Relaxed structures: amorphous Al59Sr29Hf12 oxide

A learned potential made each cell by melting and quenching, and DFT then relaxed it at 0 K.

A cell of the glass, with its volume free (Al24Hf5O58Sr12), relaxed in r2SCAN+rVV10:
99
Lattice="11.0072 0 0 0 11.0072 0 0 0 11.0072" pbc="T T T"
O 5.518 5.505 0.118
Al 6.828 3.002 0.243
O 2.692 1.037 0.31
O 0.401 9.803 0.542
Hf 7.976 8.758 0.587
O 8.383 3.608 0.821
O 3.216 4.175 0.753
Sr 3.335 6.63 0.767
O 0.175 2.89 0.914
O 7.534 6.703 0.993
Al 6.039 0.154 1.167
Al 1.621 3.785 1.428
O 5.832 3.36 1.697
O 6.531 9.543 1.712
Al 6.388 5.336 1.777
Sr 9.768 6.039 1.898
Al 2.937 1.041 2.019
O 1.331 5.438 2.024
O 9.295 8.814 2.119
O 4.683 0.731 2.248
Al 4.148 3.733 2.342
O 7.373 0.964 2.353
Hf 0.141 9.522 2.47
O 2.56 2.694 2.557
O 4.768 5.465 2.619
Sr 9.586 2.18 2.789
O 2.027 10.832 3.009
O 7.469 5.323 3.13
O 0.479 7.737 3.285
Al 1.683 6.464 3.42
O 3.222 7.364 3.449
O 10.414 0.012 3.526
Hf 6.224 1.898 3.663
Sr 8.002 10.028 3.845
O 9.996 4.432 3.877
Sr 4.251 9.737 3.879
O 4.598 3.127 4.082
Al 4.612 6.422 4.071
Al 8.301 4.53 4.405
O 7.791 2.839 4.481
O 5.785 7.643 4.621
O 6.021 0.273 4.733
O 0.405 2.316 4.774
O 1.431 5.472 4.789
Hf 1.121 0.424 4.884
Al 0.367 4.094 4.954
O 4.396 5.464 5.498
Al 7.276 7.243 5.533
O 8.368 5.823 5.579
O 8.401 8.555 5.629
O 0.32 9.799 5.7
Al 4.326 3.751 5.75
Sr 10.709 7.308 5.804
O 2.894 10.732 5.794
O 2.801 3.297 6.625
O 0.1 4.343 6.692
O 5.492 3.034 6.852
Sr 5.233 0.467 6.962
Sr 4.515 7.345 7.008
O 1.046 0.939 7.106
O 6.823 6.838 7.213
Sr 9.9 2.314 7.263
O 2.018 7.961 7.321
O 8.169 3.915 7.393
Hf 1.445 9.87 7.435
Al 8.178 5.667 7.469
Al 1.571 4.336 7.613
Al 2.356 1.939 7.721
O 9.689 6.663 7.861
O 5.545 9.402 7.934
Al 6.848 2.962 7.968
O 7.47 1.241 8.097
Sr 8.167 8.922 8.068
O 2.569 5.534 8.381
O 3.762 1.495 8.7
O 10.856 9.625 8.688
O 1.407 2.989 8.785
Al 2.326 7.193 8.879
O 2.447 10.306 9.121
O 7.96 5.737 9.345
O 3.943 7.651 9.498
O 6.379 3.401 9.596
Sr 4.044 3.868 9.577
Al 9.649 6.26 9.558
Al 5.146 8.964 9.558
Al 7.992 0.897 9.765
O 9.428 1.999 9.845
Al 3.56 0.297 10.006
O 6.609 8.115 10.072
Sr 0.555 0.852 10.219
O 1.265 7.441 10.2
Al 0.081 8.715 10.195
O 8.362 10.273 10.277
O 10.413 4.998 10.418
Al 6.787 6.395 10.391
O 9.596 7.775 10.487
O 4.893 10.351 10.664
Al 9.834 3.433 10.842
O 6.716 1.266 10.939

A cell of the glass, with its volume free (Al24Hf5O58Sr12), relaxed in r2SCAN+rVV10:
99
Lattice="10.9375 0 0 0 10.9375 0 0 0 10.9375" pbc="T T T"
Al 10.142 0.423 0.298
Sr 3.034 6.672 0.262
O 0.468 1.645 0.6
O 6.589 10.19 0.585
Al 2.207 1.383 0.685
O 2.363 9.053 0.723
O 8.973 1.781 0.998
Al 6.237 5.504 1.139
O 2.94 2.855 1.246
O 7.357 4.134 1.151
Sr 5.35 2.625 1.318
O 0.313 3.955 1.629
O 7.024 6.943 1.688
O 0.154 7.519 1.658
O 10.247 10.305 1.687
Al 10.386 2.395 1.887
Sr 4.515 10.112 1.873
O 2.124 0.355 2.201
O 5.004 4.995 2.246
Sr 9.24 5.669 2.219
Hf 0.954 9.31 2.162
Al 2.018 3.853 2.334
O 2.461 5.488 2.608
Sr 7.974 10.886 2.878
O 5.805 1.141 3.135
Al 6.972 7.662 3.249
O 3.654 7.781 3.266
Al 4.071 5.994 3.37
O 10.286 1.966 3.522
O 6.122 9.186 3.483
O 8.624 7.761 3.672
Al 2.246 1.018 3.822
O 2.145 2.805 3.799
O 1.367 9.172 4.079
O 5.755 6.748 4.203
Al 4.896 8.307 4.405
O 3.644 0.088 4.466
O 9.928 5.492 4.526
Sr 1.28 6.728 4.474
Al 5.142 1.087 4.757
Al 10.49 1.11 5.012
O 3.659 5.384 5.023
Al 9.083 6.925 5.121
O 9.234 10.816 5.088
O 1.235 0.588 5.208
O 4.551 2.64 5.326
Sr 6.135 4.604 5.447
Hf 2.77 3.714 5.562
Hf 2.507 9.812 5.828
O 8.056 3.32 5.852
O 1.037 4.644 5.967
O 7.785 6.253 6.009
O 10.223 7.933 5.981
O 4.551 8.922 6.008
O 5.963 0.358 6.144
Hf 9.842 4.14 6.085
Al 9.336 9.439 6.203
O 10.379 2.19 6.403
O 2.31 7.885 6.531
O 7.654 8.917 6.551
Sr 8.099 1.335 7.087
Al 6.163 9.766 7.087
Al 7.063 7.157 7.329
O 2.846 2.984 7.422
O 10.077 10.323 7.533
O 5.581 5.877 7.616
O 2.665 10.709 7.558
Hf 3.927 7.423 7.739
O 9.863 4.944 7.87
Sr 0.64 6.632 7.871
Sr 0.99 1.471 8.07
O 5.774 8.291 8.085
Sr 4.568 1.354 8.352
O 2.968 5.788 8.515
O 6.573 10.748 8.575
O 8.095 6.848 8.652
Al 2.955 4.049 8.827
Al 10.262 9.759 9.134
Al 5.764 4.954 9.152
Al 8.815 5.342 9.276
O 3.16 8.465 9.252
O 4.58 3.666 9.389
O 7.378 4.274 9.369
O 10.662 8.163 9.579
O 1.625 3.332 9.722
O 0.669 10.602 9.926
Al 2.373 9.859 10.034
O 8.987 10.671 10.045
Al 7.192 0.171 10.183
O 9.666 3.75 10.238
O 6.894 1.87 10.307
Sr 7.182 8.027 10.434
O 3.209 0.475 10.481
O 0.862 5.805 10.467
O 5.515 6.046 10.552
Al 0.389 4.113 10.663
Al 8.06 3.131 10.764
O 9.151 6.265 10.847
Al 10.679 7.079 10.93

A cell of the glass, with its volume free (Al24Hf5O58Sr12), relaxed in r2SCAN+rVV10:
99
Lattice="11.0918 0 0 0 11.0918 0 0 0 11.0918" pbc="T T T"
O 3.658 8.648 0.037
Al 5.143 9.766 0.172
Al 3.954 1.771 0.339
O 2.529 4.607 0.512
O 0.738 7.972 0.483
Al 10.195 8.769 0.459
Al 2.077 9.156 0.702
O 4.537 0.18 0.789
O 7.279 0.775 0.853
O 6.445 9.006 1.035
O 9.625 10.314 0.988
O 0.548 2.459 1.157
O 10.98 5.26 1.319
Sr 8.244 4.568 1.56
O 9.613 7.571 1.622
Al 5.916 1.413 1.82
Al 0.395 6.859 1.863
O 4.166 2.24 2.094
Al 0.138 3.797 2.239
Al 2.75 5.159 2.181
O 2.224 6.831 2.331
Hf 7.849 10.4 2.278
O 2.001 9.69 2.367
Sr 0.164 0.374 2.528
O 6.571 2.982 2.454
O 4.405 5.071 2.738
Sr 5.573 7.38 2.89
O 6.171 0.254 3.13
Al 5.035 3.506 3.133
O 9.829 3.534 3.237
O 1.599 4.13 3.199
O 7.648 6.101 3.28
O 9.065 0.25 3.494
O 0.258 7.642 3.465
Al 1.999 8.311 3.522
O 7.556 8.803 3.513
Hf 9.041 7.428 3.574
Sr 3.683 0.122 3.751
O 3.684 8.484 4.151
O 1.524 1.433 4.293
Sr 7.559 1.902 4.545
Al 1.498 3.115 4.689
O 5.14 3.001 4.829
Al 9.736 4.297 4.822
O 10.062 5.995 4.899
O 9.571 8.57 5.245
O 1.338 9.154 5.201
O 0.016 3.498 5.644
O 2.698 3.888 5.687
O 8.268 3.957 5.677
Hf 0.092 7.511 5.711
O 2.109 6.834 5.945
Sr 7.381 9.126 5.961
Sr 0.309 0.238 6.111
Hf 3.241 8.771 6.137
O 3.678 10.644 6.076
Al 4.325 3.511 6.26
O 7.24 0.458 6.371
Al 2.485 5.339 6.697
O 5.056 8.117 6.714
O 4.338 5.223 6.983
O 7.177 6.479 6.996
Al 7.875 4.871 7.088
Al 5.48 6.57 7.39
O 1.354 1.938 7.605
O 10.774 7.593 7.64
Al 8.349 0.557 7.7
O 9.745 1.654 7.728
O 4.185 2.579 7.747
Sr 5.297 0.211 7.805
Hf 11.027 3.335 7.758
O 8.822 9.938 7.792
O 1.352 4.91 7.931
O 9.369 4.652 8.145
O 0.377 10.265 8.304
O 6.838 4.18 8.394
O 2.754 8.683 8.405
Al 10.194 9.067 8.365
Al 2.791 1.823 8.516
O 3.172 0.207 8.897
O 7.386 0.803 9.123
O 5.027 6.777 9.125
Al 1.914 10.142 9.101
Al 4.155 8.284 9.383
Al 8.212 4.305 9.512
O 5.453 9.481 9.537
Sr 4.625 4.369 9.565
Sr 10.9 6.118 9.658
O 0.185 3.417 9.786
O 9.719 8.439 9.932
Sr 7.368 7.866 9.998
Sr 10.284 1.039 10.25
O 2.76 2.387 10.268
Al 7.113 1.758 10.503
O 8.245 5.718 10.492
O 8.398 2.938 10.58
O 5.49 2.413 10.814
O 1.383 10.392 10.777
Al 1.441 3.372 10.994

A cell of the glass, with its volume free (Al24Hf5O58Sr12), relaxed in r2SCAN+rVV10:
99
Lattice="10.8894 0 0 0 10.8894 0 0 0 10.8894" pbc="T T T"
Al 6.653 1.138 0.202
Hf 5.007 3.995 0.163
O 0.266 2.264 0.743
O 4.735 6.106 0.748
O 1.529 6.177 0.826
O 8.109 7.756 0.803
O 7.092 4.308 0.885
O 7.348 10.502 0.931
O 2.123 0.389 0.954
O 4.632 0.103 1.416
Hf 8.317 5.933 1.74
Sr 9.177 1.27 1.794
Al 1.426 1.673 1.938
O 6.744 1.836 2.095
O 4.938 3.656 2.149
O 10.204 5.511 2.125
O 5.731 8.293 2.107
Sr 2.926 9.217 2.17
Al 0.707 6.506 2.326
O 0.471 8.236 2.253
Al 5.244 6.639 2.396
Hf 7.597 9.111 2.379
O 2.288 3.039 2.514
Al 6.718 3.663 2.642
Al 5.614 0.649 2.781
O 6.56 5.606 2.877
O 8.52 3.718 3.092
Al 3.793 3.083 3.288
O 8.338 7.412 3.304
O 9.31 10.007 3.274
O 0.503 1.329 3.392
O 4.007 7.047 3.598
Al 10.776 9.042 3.716
Sr 0.111 3.742 3.833
O 1.391 5.864 3.808
O 6.451 10.309 3.762
O 4.529 1.553 3.944
O 1.366 9.826 4.317
O 3.779 4.354 4.526
Al 2.981 5.946 4.465
O 6.471 3.596 4.577
Al 8.193 3.971 4.836
Al 1.155 0.592 4.895
Al 8.77 7.192 4.972
O 10.349 7.99 5.113
O 8.943 5.486 5.336
Sr 8.344 0.135 5.42
Sr 5.305 8.613 5.457
Al 5.185 4.195 5.6
Al 4.284 1.34 5.728
O 2.573 1.145 5.786
O 8.787 2.627 5.768
O 7.724 8.21 5.982
O 10.745 0.582 6.078
O 2.845 6.315 6.139
O 0.448 3.437 6.275
Sr 0.313 5.796 6.498
O 5.335 0.222 6.6
O 4.69 2.834 6.597
O 5.784 5.45 6.603
Al 10.198 2.149 6.96
Sr 0.297 9.251 7.12
Sr 7.001 2.568 7.708
Sr 2.422 2.999 7.73
Al 3.082 6.91 7.715
Al 7.635 8.313 7.735
O 2.84 8.635 7.672
O 8.847 1.102 7.752
O 5.984 8.891 7.925
Al 5.927 5.765 8.285
O 10.1 6.97 8.315
Al 5.48 10.516 8.256
O 8.681 4.189 8.512
O 8.759 9.373 8.523
O 0.205 2.239 8.625
O 7.361 6.771 8.607
O 1.895 6.086 8.744
O 4.474 6.589 8.795
Al 8.895 5.893 8.864
Al 8.566 0.153 9.175
O 6.733 0.295 9.32
Al 2.792 9.369 9.263
O 1.15 9.946 9.346
O 6.21 4.382 9.375
O 4.194 10.442 9.486
O 2.618 1.584 9.666
Hf 0.728 0.966 10.038
Al 7.916 3.941 10.198
O 3.22 4.269 10.311
O 7.977 2.192 10.448
O 9.793 0.047 10.46
Sr 0.405 4.348 10.471
Hf 3.018 6.308 10.468
Sr 10.243 8.475 10.517
O 9.003 5.419 10.606
Sr 5.858 8.463 10.556
O 5.117 2.006 10.661
O 3.136 8.346 10.662
Al 3.735 0.812 10.842

A cell of the glass, with its volume free (Al26Hf5O61Sr12), relaxed in r2SCAN+rVV10:
104
Lattice="11.1787 0 0 0 11.1787 0 0 0 11.1787" pbc="T T T"
O 10.137 4.315 0.189
O 8.594 1.283 0.319
Sr 4.094 0.747 0.396
O 4.16 3.178 0.352
O 6.878 3.714 0.439
O 9.549 7.737 0.428
O 2.103 8.215 0.401
O 0.267 10.449 0.527
Al 5.277 4.466 0.71
Al 8.457 4.649 0.688
Sr 10.819 2.121 0.93
Sr 0.292 6.282 0.874
O 6.454 7.67 0.916
Sr 9.091 10.255 1.142
Al 7.558 2.238 1.305
Al 8.218 7.445 1.479
O 2.085 0.9 1.81
O 6.196 1.363 1.885
O 4.773 5.604 2.02
O 8.221 5.788 1.992
O 8.697 3.323 2.095
Al 2.481 8.254 2.109
Al 0.911 10.774 2.152
Al 5.342 7.345 2.278
O 4.132 8.64 2.548
O 2.206 6.597 2.551
O 2.41 3.712 2.713
O 8.344 8.623 2.742
Al 3.208 5.249 2.945
O 1.307 9.261 2.913
O 10.769 0.42 2.965
Al 2.62 2.027 3.029
O 10.933 5.584 3.242
Al 5.791 0.954 3.519
Hf 9.224 4.668 3.582
O 4.147 1.573 3.746
O 6.046 10.399 3.827
O 5.867 7.609 3.93
O 10.26 2.928 4.259
Al 4.717 9.194 4.319
Al 11.013 1.337 4.444
O 1.681 1.576 4.533
Sr 0.064 7.742 4.488
O 8.876 6.735 4.575
Hf 7.645 8.298 4.576
O 3.482 5.285 4.684
O 7.628 4.485 4.832
O 6.758 1.437 4.907
Sr 1.099 4.139 4.896
O 3.54 10.453 4.921
O 8.533 9.973 5.263
Al 3.275 0.984 5.408
O 3.657 8.084 5.518
Al 6.917 10.95 5.57
Sr 5.395 4.061 5.725
O 10.417 0.774 5.99
Al 8.199 5.753 6.016
Al 3.124 6.445 5.96
O 5.957 9.45 6.02
O 9.848 4.978 6.189
O 4.147 2.208 6.344
Sr 8.662 2.684 6.312
O 1.416 6.136 6.408
Al 2.948 9.632 6.432
O 7.333 7.279 6.452
O 1.233 9.276 6.527
Al 9.312 10.765 6.626
O 1.062 3.054 6.994
O 2.952 0.222 7.133
O 7.792 0.359 7.079
Al 10.97 5.896 7.16
O 4.354 6.174 7.207
O 10.304 7.488 7.176
Hf 5.538 7.822 7.212
O 7.204 4.918 7.322
Al 0.128 8.788 7.76
O 3.856 8.989 7.928
Al 4.091 1.677 8.015
O 10.1 10.07 8.001
Sr 0.8 0.675 8.067
O 5.236 3.117 8.696
O 10.871 5.119 8.748
Hf 1.262 3.686 8.763
O 4.914 0.467 9.037
O 8.366 3.062 8.969
O 2.851 2.389 9.129
Hf 6.814 4.406 9.129
O 6.165 7.738 9.088
Al 3.897 10.223 9.181
Sr 8.884 7.796 9.298
Sr 7.405 0.693 9.409
O 0.639 8.398 9.371
O 11.037 2.592 9.629
Al 9.755 3.988 9.645
O 2.556 4.918 9.716
Sr 3.451 7.091 9.702
O 2.321 10.619 9.845
Al 3.924 3.756 9.854
O 8.28 5.395 10.159
O 5.159 5.207 10.276
O 7.616 9.681 10.445
Al 6.203 8.715 10.599
O 4.638 9.446 10.608
Al 1.257 9.452 10.631

A cell of the glass, with its volume free (Al24Hf5O58Sr12), relaxed in r2SCAN+rVV10:
99
Lattice="10.9961 0 0 0 10.9961 0 0 0 10.9961" pbc="T T T"
O 5.2 2.266 0.192
Sr 2.921 3.256 0.205
O 2.149 8.547 0.684
O 1.462 0.222 0.979
O 7.601 9.941 0.964
Hf 3.007 6.735 1.071
O 0.141 5.707 1.341
Sr 8.171 5.909 1.392
O 4.736 10.403 1.52
Al 6.009 2.744 1.643
O 7.505 1.75 1.682
O 6.259 4.436 1.69
O 3.608 4.936 1.89
O 1.227 2.856 2.024
O 9.369 3.651 2.117
Al 0.056 4.097 2.157
Al 0.897 1.143 2.33
Hf 6.376 10.979 2.271
O 4.567 7.306 2.497
Al 5.165 5.462 2.675
O 10.193 0.855 2.775
Sr 2.931 9.788 2.839
Sr 9.321 9.551 2.935
O 5.33 1.876 3.038
Al 0.217 6.534 2.962
O 9.655 7.22 3.108
O 6.792 6.318 3.329
Hf 8.771 2.159 3.399
O 1.655 7.426 3.357
O 6.608 9.259 3.432
O 1.938 0.808 3.69
O 0.332 4.908 3.732
Al 5.833 7.708 3.686
Sr 3.126 3.051 3.817
O 7.513 0.519 4.047
O 4.69 4.964 4.302
O 7.248 3.07 4.587
O 5.034 0.008 4.791
Al 6.006 1.598 4.813
O 9.999 2.66 4.952
Al 1.751 7.993 5.063
O 0.435 9.221 5.123
Al 5.935 4.15 5.155
Sr 8.532 6.542 5.218
Al 0.131 4.007 5.258
O 3.195 8.946 5.296
O 8.631 9.168 5.305
O 6.009 7.874 5.471
Hf 6.786 9.914 5.455
Sr 0.791 0.895 5.748
O 4.98 2.763 5.744
O 1.628 3.296 5.771
Al 3.956 10.322 6.022
Al 10.091 9.091 6.199
O 10.234 5.102 6.3
O 6.682 5.164 6.335
O 1.703 6.804 6.369
O 7.031 0.77 6.508
Al 6.115 6.763 6.886
O 2.804 0.177 7.007
Sr 8.376 3.085 6.981
O 5.316 9.919 7.138
Sr 3.411 4.236 7.206
O 10.188 7.642 7.162
Al 0.307 6.187 7.281
O 10.12 10.138 7.579
O 7.561 7.272 7.678
O 4.743 6.56 7.939
Al 6.191 0.285 7.994
O 10.716 1.809 8.102
O 0.915 4.729 8.268
Sr 2.9 8.104 8.263
Al 3.27 0.795 8.584
O 4.94 1.411 8.56
Al 0.789 3.019 8.767
Al 10.532 8.576 8.761
Al 10.536 0.242 8.873
O 2.373 2.286 8.904
O 0.652 7.178 9.001
O 7.316 2.723 9.072
Al 8.136 6.992 9.283
O 6.933 10.434 9.295
O 4.817 4.291 9.398
O 0.611 9.887 9.497
Al 5.667 2.748 9.567
Al 5.206 5.996 9.606
O 3.212 10.398 9.69
O 9.038 8.528 9.773
O 9.292 5.788 9.901
O 9.452 0.351 10.199
Hf 0.299 5.513 10.204
O 6.723 6.651 10.26
Al 8.273 10.091 10.333
O 0.19 3.477 10.38
O 4.175 7.105 10.512
Sr 5.303 9.207 10.634
O 2.205 5.517 10.713
Sr 8.912 2.57 10.802
Al 1.848 10.034 10.791
